Relaxed crystal structures

SrSn2P2 (P-3m1), relaxed in HSE06:
{"group": "P-3m1", "cell": {"a": 4.028, "c": 9.869}, "sites": [["Sr", "1a", 0, 0, 0], ["P", "2d", "1/3", "2/3", 0.2008], ["Sn", "2d", "2/3", "1/3", 0.3393]]}

ThZnP2 (P3m1), relaxed in HSE06:
{"group": "P3m1", "cell": {"a": 4.144, "c": 6.456}, "sites": [["Th", "1a", 0, 0, 0], ["P", "1b", "1/3", "2/3", 0.2709], ["P", "1c", "2/3", "1/3", 0.7742], ["Zn", "1c", "2/3", "1/3", 0.4123]]}

ThZnSbP (P3m1), relaxed in HSE06:
{"group": "P3m1", "cell": {"a": 4.394, "c": 6.62}, "sites": [["Th", "1a", 0, 0, 0], ["Sb", "1b", "1/3", "2/3", 0.3074], ["P", "1c", "2/3", "1/3", 0.8128], ["Zn", "1c", "2/3", "1/3", 0.4542]]}

ThHgSbP (P3m1), relaxed in HSE06:
{"group": "P3m1", "cell": {"a": 4.502, "c": 6.811}, "sites": [["Th", "1a", 0, 0, 0], ["Sb", "1b", "1/3", "2/3", 0.2859], ["P", "1c", "2/3", "1/3", 0.8307], ["Hg", "1c", "2/3", "1/3", 0.4609]]}

ThHgAsP (P3m1), relaxed in HSE06:
{"group": "P3m1", "cell": {"a": 4.342, "c": 6.669}, "sites": [["Th", "1a", 0, 0, 0], ["As", "1b", "1/3", "2/3", 0.2558], ["P", "1c", "2/3", "1/3", 0.8012], ["Hg", "1c", "2/3", "1/3", 0.4286]]}

ThHgAsP (R3m), relaxed in HSE06:
{"group": "R3m", "cell": {"a": 4.47, "c": 22.994}, "sites": [["Hg", "3a", 0, 0, 0], ["P", "3a", 0, 0, 0.1037], ["As", "3a", 0, 0, 0.8931], ["Th", "3a", 0, 0, 0.4945]]}
